Relaxed structures from a DFT study of RuCp2 adsorbed on chlorinated monoclinic HfO2(-111), with 2.3 terminal Cl and 6.9 bridging Cl per nm²

They can include metastable forms and reference structures, such as a clean host or a free molecule. Learned potentials proposed many of the starting structures, and made any amorphous part.

A slab (C10Cl24H10Hf36O60Ru), relaxed in r2SCAN+rVV10 with the first 42 atoms held:
141
Lattice="11.8704 0 0 -4.9449 11.0328 0 0 0 32" pbc="T T F"
Cl 4.511 2.11 5
Cl -1.092 5.788 5.001
Cl 5.171 9.465 5
Cl -0.351 2.509 5.469
Cl 5.913 6.187 5.468
Cl 0.31 9.863 5.469
Cl 7.944 3.608 5.684
Cl 2.34 7.286 5.684
Cl -3.265 10.963 5.684
Cl 7.888 0.628 5.99
Cl 2.283 4.305 5.99
Cl -3.322 7.982 5.99
O 10.39 0.469 7.192
Hf 9.594 2.335 7.177
O 4.785 4.146 7.191
Hf 3.989 6.012 7.177
O -0.821 7.824 7.192
Hf -1.616 9.69 7.177
Hf 3.752 2.41 7.281
Hf -1.853 6.087 7.281
Hf 4.412 9.765 7.281
O 4.139 0.48 7.472
O -1.466 4.158 7.473
O 4.799 7.835 7.473
Hf 6.124 0.074 7.667
Hf 0.519 3.752 7.667
Hf 6.784 7.429 7.666
O 1.78 2.051 7.759
O 8.045 5.729 7.76
O 2.44 9.406 7.759
Hf 0.452 0.42 7.875
Hf 6.717 4.098 7.874
Hf 1.112 7.775 7.874
O 5.896 2.092 8.122
O 0.29 5.77 8.122
O 6.556 9.447 8.122
O -0.585 2.196 8.509
O 5.681 5.873 8.509
O 0.076 9.551 8.509
O 8.383 2.891 8.671
O 2.777 6.569 8.671
O -2.828 10.246 8.671
O 3.76 2.921 9.389
O -1.845 6.599 9.387
O 4.42 10.277 9.389
O 6.624 0.19 9.748
O 1.019 3.867 9.747
O 7.284 7.546 9.747
O 0.229 0.289 9.985
O 6.494 3.965 9.986
O 0.89 7.644 9.986
Hf 5.439 2.033 10.284
Hf -0.166 5.71 10.283
Hf 6.099 9.387 10.283
O 4.192 0.409 10.45
O 4.851 7.765 10.448
O -1.413 4.086 10.451
Hf -0.273 2.315 10.623
Hf 5.992 5.993 10.622
Hf 0.388 9.67 10.623
Hf 8.528 3.476 10.667
Hf 2.923 7.155 10.667
Hf -2.682 10.833 10.666
O 9.673 1.69 10.83
O 4.067 5.369 10.829
O -1.538 9.047 10.83
Hf 8.429 0.06 10.982
Hf 2.825 3.739 10.981
Hf -2.781 7.416 10.979
O 1.755 1.82 11.295
O 8.021 5.497 11.292
O 2.415 9.175 11.296
O 7.239 1.906 11.517
O 1.633 5.586 11.515
O -3.971 9.265 11.515
O 4.497 2.841 11.885
O -1.108 6.52 11.882
O 5.158 10.196 11.885
O -0.123 2.905 12.643
O 6.139 6.584 12.638
O 0.538 10.261 12.644
O 8.845 3.582 12.751
O 3.241 7.263 12.75
O -2.362 10.944 12.751
O 2.371 3.679 13.146
O -3.233 7.357 13.141
O 3.032 11.031 13.147
Hf 1.549 1.68 13.412
Hf 7.811 5.356 13.411
Hf 2.21 9.03 13.413
O 0.21 0.063 13.503
O 6.473 3.731 13.504
O 0.866 7.415 13.503
Hf 7.732 2.021 13.571
Hf 2.126 5.702 13.569
Hf -3.478 9.379 13.566
O 9.716 1.62 13.816
O 4.111 5.3 13.812
O -1.494 8.979 13.813
Hf 4.502 3.37 13.993
Hf -1.107 7.047 13.989
Hf 5.163 10.721 13.989
O 3.464 1.63 14.122
Hf -1.355 3.443 14.137
O -2.142 5.306 14.112
Hf 4.917 7.119 14.143
O 4.123 8.982 14.122
Hf -0.692 10.799 14.137
Cl 6.649 8.825 15.25
Cl 5.988 1.468 15.271
Cl 0.378 5.143 15.263
Cl 0.315 2.167 15.607
Cl 6.593 5.849 15.587
Cl 0.974 9.523 15.608
Cl 8.593 3.262 15.817
Cl 2.969 6.935 15.801
Cl -2.62 10.613 15.816
Cl 3.796 3.671 16.296
Cl -1.817 7.341 16.289
Cl 4.455 11.016 16.296
H 4.785 8.587 18.052
C 5.466 7.796 18.332
H 7.462 8.826 18.326
C 6.885 7.926 18.479
H 4.124 6.018 18.597
C 5.116 6.441 18.628
C 7.408 6.652 18.862
C 6.315 5.736 18.955
H 8.448 6.424 19.036
H 6.383 4.69 19.214
Ru 6.017 7.35 20.387
H 4.295 9.419 21.517
C 5 8.654 21.802
H 6.959 9.739 21.78
C 6.412 8.823 21.941
H 3.702 6.853 22.099
C 4.686 7.295 22.109
C 6.971 7.568 22.332
C 5.904 6.624 22.436
H 8.014 7.37 22.521
H 6.001 5.587 22.717

A slab (C10Cl24H10Hf36O60Ru), relaxed in r2SCAN+rVV10 with the first 42 atoms held:
141
Lattice="11.8704 0 0 -4.9449 11.0328 0 0 0 32" pbc="T T F"
Cl 4.511 2.11 5
Cl -1.092 5.788 5.001
Cl 5.171 9.465 5
Cl -0.351 2.509 5.469
Cl 5.913 6.187 5.468
Cl 0.31 9.863 5.469
Cl 7.944 3.608 5.684
Cl 2.34 7.286 5.684
Cl -3.265 10.963 5.684
Cl 7.888 0.628 5.99
Cl 2.283 4.305 5.99
Cl -3.322 7.982 5.99
O 10.39 0.469 7.192
Hf 9.594 2.335 7.177
O 4.785 4.146 7.191
Hf 3.989 6.012 7.177
O -0.821 7.824 7.192
Hf -1.616 9.69 7.177
Hf 3.752 2.41 7.281
Hf -1.853 6.087 7.281
Hf 4.412 9.765 7.281
O 4.139 0.48 7.472
O -1.466 4.158 7.473
O 4.799 7.835 7.473
Hf 6.124 0.074 7.667
Hf 0.519 3.752 7.667
Hf 6.784 7.429 7.666
O 1.78 2.051 7.759
O 8.045 5.729 7.76
O 2.44 9.406 7.759
Hf 0.452 0.42 7.875
Hf 6.717 4.098 7.874
Hf 1.112 7.775 7.874
O 5.896 2.092 8.122
O 0.29 5.77 8.122
O 6.556 9.447 8.122
O -0.585 2.196 8.509
O 5.681 5.873 8.509
O 0.076 9.551 8.509
O 8.383 2.891 8.671
O 2.777 6.569 8.671
O -2.828 10.246 8.671
O 3.76 2.922 9.388
O -1.845 6.598 9.388
O 4.42 10.276 9.389
O 6.624 0.19 9.747
O 1.018 3.869 9.747
O 7.284 7.545 9.748
O 0.228 0.288 9.986
O 6.495 3.966 9.985
O 0.89 7.644 9.986
Hf 5.438 2.033 10.284
Hf -0.167 5.71 10.283
Hf 6.099 9.387 10.284
O -1.414 4.087 10.45
O 4.192 0.409 10.451
O 4.852 7.764 10.452
Hf -0.274 2.316 10.622
Hf 5.992 5.992 10.623
Hf 0.388 9.67 10.622
Hf 8.527 3.477 10.668
Hf 2.922 7.154 10.668
Hf -2.683 10.832 10.666
O 9.672 1.69 10.829
O 4.066 5.369 10.829
O -1.538 9.046 10.826
Hf 8.429 0.061 10.982
Hf 2.823 3.74 10.982
Hf -2.782 7.418 10.98
O 1.755 1.821 11.291
O 8.019 5.496 11.296
O 2.416 9.174 11.296
O 7.238 1.908 11.517
O 1.632 5.587 11.518
O -3.971 9.263 11.516
O 4.497 2.845 11.883
O -1.109 6.521 11.884
O 5.156 10.195 11.885
O -0.126 2.906 12.639
O 6.139 6.58 12.645
O 0.542 10.264 12.64
O -2.366 10.941 12.749
O 8.846 3.584 12.751
O 3.24 7.264 12.754
O 7.979 0.001 13.147
O 2.369 3.679 13.145
O -3.236 7.355 13.14
Hf 1.547 1.677 13.408
Hf 7.812 5.354 13.412
Hf 2.208 9.033 13.411
O 0.208 0.053 13.505
O 6.473 3.735 13.509
O 0.869 7.417 13.505
Hf 7.734 2.023 13.571
Hf 2.122 5.7 13.574
Hf -3.476 9.374 13.572
O 9.719 1.622 13.816
O 4.107 5.299 13.816
O -1.489 8.979 13.795
Hf 4.5 3.369 13.991
Hf -1.107 7.044 13.985
Hf 5.162 10.724 13.992
O 3.466 1.629 14.109
Hf -1.349 3.445 14.142
O -2.144 5.305 14.114
Hf 4.909 7.12 14.139
O 4.12 8.985 14.126
Hf -0.693 10.799 14.131
Cl 5.989 1.459 15.263
Cl 0.371 5.159 15.267
Cl 6.645 8.82 15.265
Cl 0.335 2.174 15.585
Cl 6.575 5.842 15.608
Cl 0.965 9.514 15.608
Cl 8.589 3.257 15.812
Cl 2.985 6.929 15.821
Cl -2.617 10.62 15.809
Cl 3.796 3.653 16.294
Cl -1.895 7.37 16.256
Cl 4.466 11.025 16.299
H -2.06 5.084 18.354
H 10.659 2.519 18.486
C -0.588 3.4 18.537
C -1.038 4.756 18.465
H 0.096 6.686 18.528
C 0.108 5.608 18.561
H 1.479 2.55 18.734
C 0.837 3.416 18.671
C 1.266 4.779 18.683
H 2.287 5.119 18.76
Ru -0.055 4.425 20.379
H 9.467 5.155 21.958
H 10.308 2.596 22.086
C -0.935 3.472 22.128
C -1.38 4.828 22.059
H -0.239 6.753 22.136
C -0.234 5.674 22.154
H 1.121 2.612 22.345
C 0.487 3.481 22.264
C 0.92 4.842 22.28
H 1.94 5.181 22.375

A slab (C10Cl24H10Hf36O60Ru), relaxed in r2SCAN+rVV10 with the first 42 atoms held:
141
Lattice="11.8704 0 0 -4.9449 11.0328 0 0 0 32" pbc="T T F"
Cl 4.511 2.11 5
Cl -1.092 5.788 5.001
Cl 5.171 9.465 5
Cl -0.351 2.509 5.469
Cl 5.913 6.187 5.468
Cl 0.31 9.863 5.469
Cl 7.944 3.608 5.684
Cl 2.34 7.286 5.684
Cl -3.265 10.963 5.684
Cl 7.888 0.628 5.99
Cl 2.283 4.305 5.99
Cl -3.322 7.982 5.99
O 10.39 0.469 7.192
Hf 9.594 2.335 7.177
O 4.785 4.146 7.191
Hf 3.989 6.012 7.177
O -0.821 7.824 7.192
Hf -1.616 9.69 7.177
Hf 3.752 2.41 7.281
Hf -1.853 6.087 7.281
Hf 4.412 9.765 7.281
O 4.139 0.48 7.472
O -1.466 4.158 7.473
O 4.799 7.835 7.473
Hf 6.124 0.074 7.667
Hf 0.519 3.752 7.667
Hf 6.784 7.429 7.666
O 1.78 2.051 7.759
O 8.045 5.729 7.76
O 2.44 9.406 7.759
Hf 0.452 0.42 7.875
Hf 6.717 4.098 7.874
Hf 1.112 7.775 7.874
O 5.896 2.092 8.122
O 0.29 5.77 8.122
O 6.556 9.447 8.122
O -0.585 2.196 8.509
O 5.681 5.873 8.509
O 0.076 9.551 8.509
O 8.383 2.891 8.671
O 2.777 6.569 8.671
O -2.828 10.246 8.671
O 3.76 2.921 9.389
O -1.846 6.598 9.389
O 4.42 10.276 9.387
O 6.624 0.191 9.747
O 1.019 3.867 9.747
O 7.284 7.545 9.747
O 0.229 0.289 9.985
O 6.495 3.967 9.986
O 0.889 7.643 9.986
Hf 5.439 2.032 10.284
Hf -0.167 5.71 10.284
Hf 6.098 9.387 10.283
O 4.192 0.409 10.449
O -1.413 4.087 10.452
O 4.852 7.764 10.452
Hf -0.273 2.316 10.623
Hf 5.993 5.993 10.623
Hf 0.387 9.67 10.622
Hf 8.527 3.477 10.668
Hf 2.923 7.153 10.667
Hf -2.682 10.832 10.666
O 9.672 1.692 10.828
O 4.068 5.368 10.828
O -1.538 9.046 10.826
Hf 8.429 0.063 10.981
Hf 2.824 3.738 10.982
Hf -2.781 7.417 10.982
O 1.755 1.82 11.295
O 8.02 5.497 11.297
O 2.416 9.174 11.293
O 7.238 1.91 11.518
O 1.633 5.584 11.517
O -3.972 9.263 11.515
O 4.497 2.841 11.886
O -1.109 6.519 11.884
O 5.157 10.2 11.882
O -0.121 2.905 12.644
O 6.143 6.581 12.643
O 0.537 10.258 12.64
O 3.239 7.259 12.75
O -2.363 10.941 12.747
O 8.844 3.587 12.753
O 7.974 0.001 13.143
O 2.372 3.676 13.146
O -3.236 7.356 13.149
Hf 1.547 1.675 13.412
Hf 7.813 5.355 13.414
Hf 2.208 9.031 13.408
O 0.207 0.059 13.503
O 6.473 3.736 13.512
O 0.869 7.41 13.508
Hf 7.731 2.021 13.577
Hf 2.129 5.697 13.573
Hf -3.477 9.379 13.571
O 9.717 1.623 13.804
O 4.114 5.298 13.81
O -1.491 8.974 13.804
Hf 4.499 3.367 13.992
Hf -1.103 7.045 13.99
Hf 5.158 10.724 13.987
O 3.461 1.627 14.121
Hf -1.354 3.443 14.137
O -2.142 5.307 14.12
Hf 4.912 7.12 14.138
O 4.126 8.982 14.104
Hf -0.694 10.797 14.138
Cl 5.98 1.471 15.273
Cl 0.383 5.137 15.266
Cl 6.638 8.831 15.265
Cl 0.311 2.159 15.611
Cl 6.585 5.852 15.61
Cl 0.985 9.526 15.599
Cl 8.593 3.257 15.813
Cl 2.985 6.94 15.81
Cl -2.627 10.599 15.796
Cl 3.771 3.675 16.286
Cl -1.792 7.346 16.297
Cl 4.404 11.02 16.27
H -4.876 10.996 17.749
H 3.507 1.27 17.864
H 7.983 8.476 17.928
H -0.552 9.734 18.005
C -4.674 10.45 18.657
C 3.676 0.693 18.761
C 7.702 9.117 18.751
C -0.791 10.38 18.836
Ru -2.774 10.475 19.724
C -4.891 10.935 19.983
C 3.466 1.16 20.094
C 7.797 8.778 20.136
H -0.332 0.875 20.246
C -0.704 10.019 20.216
H 3.112 2.141 20.371
H 8.144 7.838 20.535
H -0.372 9.068 20.601
C 7.351 9.902 20.897
C 3.814 0.106 20.993
H 7.301 9.959 21.973
H 3.767 0.149 22.07

A slab (C10Cl24H10Hf36O60Ru), relaxed in r2SCAN+rVV10 with the first 42 atoms held:
141
Lattice="11.8704 0 0 -4.9449 11.0328 0 0 0 32" pbc="T T F"
Cl 4.511 2.11 5
Cl -1.092 5.788 5.001
Cl 5.171 9.465 5
Cl -0.351 2.509 5.469
Cl 5.913 6.187 5.468
Cl 0.31 9.863 5.469
Cl 7.944 3.608 5.684
Cl 2.34 7.286 5.684
Cl -3.265 10.963 5.684
Cl 7.888 0.628 5.99
Cl 2.283 4.305 5.99
Cl -3.322 7.982 5.99
O 10.39 0.469 7.192
Hf 9.594 2.335 7.177
O 4.785 4.146 7.191
Hf 3.989 6.012 7.177
O -0.821 7.824 7.192
Hf -1.616 9.69 7.177
Hf 3.752 2.41 7.281
Hf -1.853 6.087 7.281
Hf 4.412 9.765 7.281
O 4.139 0.48 7.472
O -1.466 4.158 7.473
O 4.799 7.835 7.473
Hf 6.124 0.074 7.667
Hf 0.519 3.752 7.667
Hf 6.784 7.429 7.666
O 1.78 2.051 7.759
O 8.045 5.729 7.76
O 2.44 9.406 7.759
Hf 0.452 0.42 7.875
Hf 6.717 4.098 7.874
Hf 1.112 7.775 7.874
O 5.896 2.092 8.122
O 0.29 5.77 8.122
O 6.556 9.447 8.122
O -0.585 2.196 8.509
O 5.681 5.873 8.509
O 0.076 9.551 8.509
O 8.383 2.891 8.671
O 2.777 6.569 8.671
O -2.828 10.246 8.671
O 3.76 2.921 9.389
O -1.845 6.599 9.389
O 4.419 10.276 9.388
O 6.624 0.19 9.748
O 1.019 3.868 9.747
O 7.284 7.546 9.747
O 0.23 0.289 9.985
O 6.494 3.966 9.985
O 0.89 7.644 9.986
Hf 5.439 2.032 10.284
Hf -0.167 5.71 10.284
Hf 6.098 9.387 10.283
O 4.851 7.764 10.45
O 4.192 0.409 10.45
O -1.413 4.087 10.451
Hf -0.273 2.316 10.623
Hf 5.993 5.992 10.621
Hf 0.388 9.67 10.623
Hf 8.528 3.477 10.667
Hf 2.922 7.154 10.667
Hf -2.682 10.833 10.666
O 9.672 1.692 10.828
O 4.067 5.369 10.829
O -1.538 9.047 10.83
Hf 8.43 0.062 10.982
Hf 2.825 3.739 10.982
Hf -2.781 7.416 10.981
O 1.755 1.82 11.296
O 8.02 5.498 11.293
O 2.414 9.174 11.297
O 7.239 1.909 11.517
O 1.633 5.585 11.518
O -3.971 9.265 11.515
O 4.497 2.841 11.885
O -1.108 6.52 11.885
O 5.157 10.197 11.883
O -0.121 2.909 12.642
O 6.142 6.582 12.639
O 0.535 10.259 12.644
O 8.844 3.587 12.75
O 3.238 7.261 12.751
O -2.362 10.943 12.751
O 7.974 0 13.146
O 2.372 3.679 13.148
O -3.234 7.357 13.144
Hf 1.547 1.679 13.412
Hf 7.812 5.356 13.412
Hf 2.207 9.033 13.413
O 0.209 0.062 13.504
O 6.473 3.735 13.51
O 0.867 7.412 13.509
Hf 7.733 2.022 13.573
Hf 2.126 5.7 13.572
Hf -3.478 9.38 13.566
O 9.718 1.622 13.801
O 4.112 5.299 13.813
O -1.495 8.977 13.814
Hf 4.5 3.368 13.992
Hf -1.107 7.046 13.991
Hf 5.16 10.724 13.993
O 3.461 1.629 14.123
Hf -1.354 3.443 14.136
O -2.143 5.306 14.119
Hf 4.913 7.12 14.134
O 4.122 8.982 14.113
Hf -0.694 10.799 14.14
Cl 6.643 8.829 15.25
Cl 5.985 1.465 15.268
Cl 0.38 5.146 15.268
Cl 0.311 2.167 15.606
Cl 6.593 5.862 15.601
Cl 0.973 9.521 15.608
Cl 8.587 3.249 15.807
Cl 2.988 6.936 15.814
Cl -2.623 10.612 15.815
Cl 3.798 3.67 16.295
Cl -1.825 7.34 16.293
Cl 4.442 11.017 16.283
H 5.161 7.89 17.683
H 7.759 8.679 17.879
H 6.145 4.338 18.018
H 8.709 5.223 17.982
C 5.707 8.095 18.59
C 7.067 8.523 18.692
C 6.743 4.61 18.874
C 8.098 5.066 18.857
Ru 6.843 6.619 19.723
C 5.17 8.006 19.911
C 7.368 8.701 20.078
C 6.309 4.566 20.234
C 8.501 5.3 20.208
H 4.162 7.716 20.166
H -2.399 5.647 20.527
H -3.556 9.022 20.482
H 5.334 4.259 20.577
C 6.196 8.381 20.83
C 7.396 4.992 21.059
H 6.102 8.421 21.904
H 7.385 5.064 22.135
